Relaxed point defects in Hf7SiO16 (P1)

Each is one defect in a periodic cell, named by the atoms that it adds and removes. Nearby atoms may have rearranged, and its site needn't be the most stable one. Unless it was free, the lattice is the bulk crystal's, which may come from another functional.

One interstitial H atom (HHf14O32Si2, net moment 1 μB), relaxed in r2SCAN with the lattice free:
49
Lattice="7.311 0.0345 0.0777 0.4823 7.442 0.048 1.1134 1.0008 10.1705" pbc="T T T"
Hf 0.564 7.341 0.087
O 2.058 3.945 0.904
O 3.822 6.439 0.915
O 5.487 0.334 0.967
O 7.226 2.37 1.036
O 3.386 1.675 1.245
O 7.213 5.546 1.391
O 5.056 3.885 1.583
O 1.053 0.217 1.79
Hf 1.912 5.687 2.196
Hf 5.383 6.076 2.218
Hf 5.502 1.95 2.307
Hf 1.58 2.163 2.267
O 3.645 5.421 3.293
O 1.416 3.885 3.393
O 5.407 7.664 3.516
O 7.058 1.89 3.631
O 2.271 1.138 3.962
O 4.333 2.765 3.978
O 0.882 6.276 3.957
O 5.799 4.85 4.183
Si 4.206 4.345 4.386
Hf 0.545 0.542 4.909
Hf 7.624 4.529 5.048
Hf 3.921 0.908 5.13
O 3.303 4.511 5.74
O 6.24 0.717 6.221
O 8.043 2.834 6.19
O 4.667 6.642 6.234
O 2.552 7.967 6.444
O 8.072 5.887 6.547
H 5.012 4.31 6.554
O 4.175 2.17 6.717
O 5.97 4.277 6.742
Hf 2.861 6.025 7.242
Hf 6.252 2.3 7.5
Hf 2.32 2.441 7.521
Hf 6.212 6.435 7.58
O 2.262 4.26 8.339
O 4.426 5.781 8.54
O 7.911 2.018 8.621
O 6.006 8.069 8.797
O 1.802 6.755 8.909
O 5.256 2.919 9.201
O 6.795 5.251 9.198
O 3.083 1.577 9.351
Hf 8.582 5.084 10.047
Si 4.661 1.443 10.051
Hf 4.982 4.657 10.135

One interstitial Ag atom (AgHf28O64Si4, net moment 1 μB), relaxed in r2SCAN with the lattice free:
97
Lattice="-6.9214 7.4154 0.073 -7.8254 -7.4165 -0.0402 23.1103 1.0143 10.0733" pbc="T T T"
Hf 0.033 0.016 0.046
O -3.916 -0.999 0.657
O -9.362 0.261 0.758
O -7.873 -5.119 0.854
O -5.731 -3.422 0.882
O -11.424 -1.122 0.858
O -7.453 2.19 0.929
O -1.757 0.373 0.967
O -5.319 3.977 0.96
O -4.019 1.657 1.125
O -4.4 -5.712 1.163
O -7.922 -1.857 1.231
O -0.458 -1.805 1.336
O -2.531 -3.551 1.358
O -2.281 3.813 1.458
O -6.219 0.077 1.583
O 1.214 0.132 1.682
Hf -2.421 -1.315 2.093
Hf -2.272 -5.58 2.217
Hf -5.788 2.076 2.236
Hf 1.574 2.111 2.207
Hf -1.973 5.904 2.178
Hf -5.885 -1.766 2.277
Hf 1.621 -1.797 2.263
Hf -1.83 1.954 2.305
O -4.113 -1.766 3.116
O -0.589 -5.853 3.322
O 0.902 -3.584 3.259
O 4.886 0.098 3.293
O 1.174 3.869 3.314
O 3.285 -2.174 3.353
O -2.48 0.29 3.377
O -0.207 1.668 3.421
O 1.805 -6.252 3.893
O 5.515 -2.542 3.881
O -1.593 -2.305 3.967
O 0.82 -1.116 4.021
O 2.281 1.281 3.969
O 4.915 2.477 4.005
O -2.87 2.761 4.13
O 1.038 6.254 4.061
Ag 3.176 3.707 4.297
Si 4.016 -3.068 4.676
Hf 3.445 -6.509 4.977
Hf 0.187 -2.893 4.982
Hf 7.179 -2.879 5.026
Hf 0.514 0.607 5.022
Hf 7.88 0.565 4.999
Hf 3.994 0.943 5.028
Si 5.043 4.885 5.12
O 2.508 -2.956 5.658
O 7.339 -4.767 5.909
O 4.625 6.333 5.862
O 4.051 -0.881 5.982
O 13.429 0.688 6.022
O 6.07 0.804 6.006
O 8.053 2.678 6.008
O 5.201 -3.239 6.119
O 9.148 -3.036 6.118
O 7.334 -1.335 6.45
O 9.463 0.423 6.401
O 2.042 0.609 6.43
O 6.044 4.321 6.37
O 8.042 6.038 6.5
O 4.051 2.287 6.632
O 11.396 2.107 6.658
Hf 13.401 2.379 7.248
Hf 10.114 6.044 7.172
Hf 9.064 -4.791 7.313
Hf 6.099 2.387 7.296
Hf 9.428 -1.458 7.353
Hf 5.535 -0.964 7.391
Hf 13.041 -0.998 7.41
Hf 9.604 2.458 7.493
O 11.23 -1.659 8.271
O 9.457 4.286 8.303
O 15.122 2.086 8.386
O 11.654 5.764 8.441
O 5.376 0.692 8.529
O 7.799 2.018 8.454
O 8.999 -3.15 8.583
O 12.756 0.607 8.574
O 16.018 -0.627 8.859
O 14.035 5.192 8.94
O 12.052 -4.466 8.967
O 13.607 -2.18 8.969
O 8.511 -0.642 8.977
O 17.642 1.616 9.147
O 12.513 2.93 9.055
O 10.355 1.58 9.283
Si 19.198 1.465 9.795
Hf 11.7 -2.764 9.949
Hf 15.387 -2.341 9.859
Hf 15.71 1.019 10.005
Si 12.024 1.423 9.967
Hf 12.252 4.656 10.031
Hf 15.664 5.059 10.116
